Relaxed surfaces of SbAg11 (C2/m)

Miller indices refer to the conventional cell with roughly a = 5.1 Å, b = 8.8 Å, c = 19.2 Å, beta = 90.0°. A slab's termination, or an adsorbate's site, needn't be the most stable one. Unless it was free, the lattice is the bulk crystal's, which may come from another functional.

A (001) slab with Cl added as an adsorbate (66 Ag, 1 Cl and 6 Sb atoms), relaxed in r2SCAN with the first 36 atoms held:
73
Lattice="7.5561 4.4005 0 -0.066 8.801 0 0 0 31.2069" pbc="T T F"
Sb 3.083 3.394 5.915
Sb 0.52 7.795 5.915
Sb 5.579 7.795 5.915
Ag 0.575 1.904 6.044
Ag 0.557 4.84 6.044
Ag 5.616 4.84 6.044
Ag 3.072 6.305 6.044
Ag 3.054 9.24 6.044
Ag 5.568 10.705 6.044
Ag 2.29 1.881 8.462
Ag 4.79 3.337 8.462
Ag 2.271 4.788 8.471
Ag 7.33 4.788 8.471
Ag 4.787 6.281 8.462
Ag 2.227 7.737 8.462
Ag 7.287 7.737 8.462
Ag 4.768 9.189 8.471
Ag 7.284 10.682 8.462
Ag 0.606 1.863 10.792
Ag 3.125 3.322 10.837
Ag 0.577 4.793 10.792
Ag 5.636 4.793 10.792
Ag 3.103 6.264 10.792
Ag 0.562 7.722 10.837
Ag 5.622 7.722 10.837
Ag 3.074 9.193 10.792
Ag 5.6 10.664 10.792
Ag 2.302 1.825 13.175
Ag 4.833 3.299 13.175
Ag 2.284 4.766 13.164
Ag 7.343 4.766 13.164
Ag 4.799 6.225 13.175
Ag 2.27 7.699 13.175
Ag 7.33 7.699 13.175
Ag 4.78 9.167 13.164
Ag 7.295 10.626 13.175
Ag 0.623 1.832 15.539
Ag 3.143 3.291 15.549
Ag 0.599 4.75 15.54
Ag 5.656 4.762 15.539
Ag 3.129 6.224 15.54
Ag 0.581 7.69 15.548
Ag 3.092 9.157 15.537
Ag 5.622 10.631 15.537
Ag 5.641 7.69 15.557
Ag 2.31 1.799 17.927
Ag 4.852 3.279 17.927
Ag 2.302 4.735 17.91
Ag 7.364 4.73 17.898
Ag 2.298 7.653 17.925
Ag 4.798 9.137 17.896
Ag 7.322 10.579 17.925
Ag 4.826 6.203 17.954
Ag 7.336 7.664 17.954
Ag 0.606 7.647 20.222
Ag 3.11 9.134 20.243
Ag 5.633 10.604 20.243
Ag 0.612 1.797 20.294
Ag 3.159 3.264 20.26
Ag 0.64 4.692 20.299
Ag 5.691 4.755 20.294
Ag 3.16 6.16 20.299
Ag 5.641 7.69 20.33
Ag 2.332 1.779 22.691
Ag 4.858 3.251 22.691
Sb 7.446 4.59 22.714
Ag 2.315 7.621 22.676
Sb 4.765 9.192 22.735
Ag 7.341 10.548 22.676
Sb 2.329 4.688 22.831
Ag 4.809 6.149 22.84
Ag 7.391 7.652 22.84
Cl 6.112 6.88 24.98

A (001) slab with Cl added as an adsorbate (66 Ag, 1 Cl and 6 Sb atoms), relaxed in r2SCAN with the first 36 atoms held:
73
Lattice="7.5561 4.4005 0 -0.066 8.801 0 0 0 31.2069" pbc="T T F"
Sb 3.083 3.394 5.915
Sb 0.52 7.795 5.915
Sb 5.579 7.795 5.915
Ag 0.575 1.904 6.044
Ag 0.557 4.84 6.044
Ag 5.616 4.84 6.044
Ag 3.072 6.305 6.044
Ag 3.054 9.24 6.044
Ag 5.568 10.705 6.044
Ag 2.29 1.881 8.462
Ag 4.79 3.337 8.462
Ag 2.271 4.788 8.471
Ag 7.33 4.788 8.471
Ag 4.787 6.281 8.462
Ag 2.227 7.737 8.462
Ag 7.287 7.737 8.462
Ag 4.768 9.189 8.471
Ag 7.284 10.682 8.462
Ag 0.606 1.863 10.792
Ag 3.125 3.322 10.837
Ag 0.577 4.793 10.792
Ag 5.636 4.793 10.792
Ag 3.103 6.264 10.792
Ag 0.562 7.722 10.837
Ag 5.622 7.722 10.837
Ag 3.074 9.193 10.792
Ag 5.6 10.664 10.792
Ag 2.302 1.825 13.175
Ag 4.833 3.299 13.175
Ag 2.284 4.766 13.164
Ag 7.343 4.766 13.164
Ag 4.799 6.225 13.175
Ag 2.27 7.699 13.175
Ag 7.33 7.699 13.175
Ag 4.78 9.167 13.164
Ag 7.295 10.626 13.175
Ag 0.625 1.825 15.533
Ag 3.144 3.289 15.544
Ag 0.597 4.755 15.535
Ag 5.66 4.758 15.533
Ag 3.126 6.228 15.535
Ag 0.579 7.693 15.543
Ag 3.094 9.158 15.544
Ag 5.62 10.629 15.544
Ag 5.64 7.691 15.558
Ag 2.313 1.803 17.927
Ag 4.846 3.279 17.927
Ag 2.303 4.734 17.903
Ag 7.363 4.733 17.908
Ag 4.819 6.179 17.927
Ag 2.277 7.652 17.929
Ag 7.36 7.659 17.927
Ag 4.797 9.138 17.896
Ag 7.333 10.596 17.929
Ag 5.652 7.671 20.231
Ag 3.127 9.128 20.238
Ag 5.63 10.586 20.238
Ag 0.634 1.781 20.296
Ag 3.159 3.263 20.267
Ag 0.624 4.722 20.275
Ag 5.694 4.728 20.296
Ag 3.141 6.188 20.275
Ag 0.591 7.672 20.29
Ag 2.381 1.734 22.687
Ag 4.873 3.186 22.687
Ag 4.849 6.202 22.677
Ag 2.336 7.647 22.68
Ag 7.325 7.644 22.677
Ag 7.308 10.543 22.68
Sb 2.339 4.671 22.817
Sb 7.397 4.674 22.872
Sb 4.825 9.091 23.395
Cl 4.82 9.099 25.807

A (001) slab with CH3 added as an adsorbate (66 Ag, 1 C, 3 H and 6 Sb atoms), relaxed in r2SCAN with the first 36 atoms held:
76
Lattice="7.5561 4.4005 0 -0.066 8.801 0 0 0 31.2069" pbc="T T F"
Sb 3.083 3.394 5.915
Sb 0.52 7.795 5.915
Sb 5.579 7.795 5.915
Ag 0.575 1.904 6.044
Ag 0.557 4.84 6.044
Ag 5.616 4.84 6.044
Ag 3.072 6.305 6.044
Ag 3.054 9.24 6.044
Ag 5.568 10.705 6.044
Ag 2.29 1.881 8.462
Ag 4.79 3.337 8.462
Ag 2.271 4.788 8.471
Ag 7.33 4.788 8.471
Ag 4.787 6.281 8.462
Ag 2.227 7.737 8.462
Ag 7.287 7.737 8.462
Ag 4.768 9.189 8.471
Ag 7.284 10.682 8.462
Ag 0.606 1.863 10.792
Ag 3.125 3.322 10.837
Ag 0.577 4.793 10.792
Ag 5.636 4.793 10.792
Ag 3.103 6.264 10.792
Ag 0.562 7.722 10.837
Ag 5.622 7.722 10.837
Ag 3.074 9.193 10.792
Ag 5.6 10.664 10.792
Ag 2.302 1.825 13.175
Ag 4.833 3.299 13.175
Ag 2.284 4.766 13.164
Ag 7.343 4.766 13.164
Ag 4.799 6.225 13.175
Ag 2.27 7.699 13.175
Ag 7.33 7.699 13.175
Ag 4.78 9.167 13.164
Ag 7.295 10.626 13.175
Ag 0.63 1.829 15.534
Ag 0.597 4.758 15.546
Ag 5.654 4.755 15.534
Ag 3.123 6.229 15.546
Ag 0.582 7.688 15.543
Ag 5.638 7.693 15.544
Ag 3.097 9.16 15.534
Ag 5.617 10.627 15.534
Ag 3.143 3.29 15.559
Ag 2.32 1.778 17.928
Ag 4.865 3.26 17.928
Ag 2.299 4.74 17.894
Ag 7.361 4.735 17.897
Ag 4.837 6.198 17.931
Ag 2.281 7.684 17.927
Ag 7.334 7.652 17.93
Ag 4.798 9.135 17.913
Ag 7.303 10.609 17.927
Ag 3.156 3.268 20.219
Ag 0.622 4.731 20.228
Ag 3.133 6.194 20.228
Ag 0.643 1.79 20.271
Ag 5.681 4.725 20.272
Ag 0.595 7.665 20.265
Ag 5.65 7.672 20.3
Ag 3.128 9.132 20.306
Ag 5.627 10.586 20.306
Ag 2.349 1.819 22.684
Ag 4.818 3.251 22.682
Ag 4.797 6.14 22.685
Ag 2.307 7.582 22.689
Ag 7.4 7.656 22.682
Ag 7.383 10.532 22.691
Sb 7.395 4.676 22.82
Sb 4.83 9.081 22.889
Sb 2.324 4.695 23.459
C 2.327 4.694 25.652
H 2.981 3.898 26
H 1.312 4.526 26.002
H 2.69 5.658 25.999

A (001) slab (66 Ag and 6 Sb atoms), relaxed in r2SCAN with the first 36 atoms held:
72
Lattice="7.5561 4.4005 0 -0.066 8.801 0 0 0 31.2069" pbc="T T F"
Sb 3.083 3.394 5.915
Sb 0.52 7.795 5.915
Sb 5.579 7.795 5.915
Ag 0.575 1.904 6.044
Ag 0.557 4.84 6.044
Ag 5.616 4.84 6.044
Ag 3.072 6.305 6.044
Ag 3.054 9.24 6.044
Ag 5.568 10.705 6.044
Ag 2.29 1.881 8.462
Ag 4.79 3.337 8.462
Ag 2.271 4.788 8.471
Ag 7.33 4.788 8.471
Ag 4.787 6.281 8.462
Ag 2.227 7.737 8.462
Ag 7.287 7.737 8.462
Ag 4.768 9.189 8.471
Ag 7.284 10.682 8.462
Ag 0.606 1.863 10.792
Ag 3.125 3.322 10.837
Ag 0.577 4.793 10.792
Ag 5.636 4.793 10.792
Ag 3.103 6.264 10.792
Ag 0.562 7.722 10.837
Ag 5.622 7.722 10.837
Ag 3.074 9.193 10.792
Ag 5.6 10.664 10.792
Ag 2.302 1.825 13.175
Ag 4.833 3.299 13.175
Ag 2.284 4.766 13.164
Ag 7.343 4.766 13.164
Ag 4.799 6.225 13.175
Ag 2.27 7.699 13.175
Ag 7.33 7.699 13.175
Ag 4.78 9.167 13.164
Ag 7.295 10.626 13.175
Ag 0.636 1.817 15.538
Ag 0.601 4.744 15.54
Ag 5.661 4.743 15.538
Ag 3.132 6.218 15.54
Ag 0.588 7.676 15.549
Ag 5.648 7.675 15.549
Ag 3.098 9.144 15.538
Ag 5.629 10.618 15.538
Ag 3.151 3.275 15.551
Ag 2.336 1.768 17.939
Ag 4.862 3.239 17.939
Ag 2.313 4.713 17.894
Ag 7.372 4.713 17.894
Ag 4.833 6.17 17.939
Ag 2.298 7.643 17.939
Ag 7.357 7.64 17.939
Ag 4.809 9.113 17.892
Ag 7.328 10.572 17.939
Ag 0.654 1.745 20.272
Ag 3.17 3.24 20.267
Ag 0.651 4.691 20.272
Ag 5.711 4.69 20.272
Ag 3.15 6.147 20.272
Ag 0.606 7.642 20.266
Ag 5.666 7.642 20.267
Ag 3.151 9.091 20.272
Ag 5.646 10.544 20.272
Ag 2.376 1.705 22.7
Ag 4.897 3.172 22.7
Ag 4.874 6.114 22.701
Ag 2.329 7.584 22.702
Ag 7.382 7.576 22.7
Ag 7.363 10.514 22.702
Sb 2.362 4.627 22.86
Sb 7.421 4.625 22.861
Sb 4.859 9.025 22.871
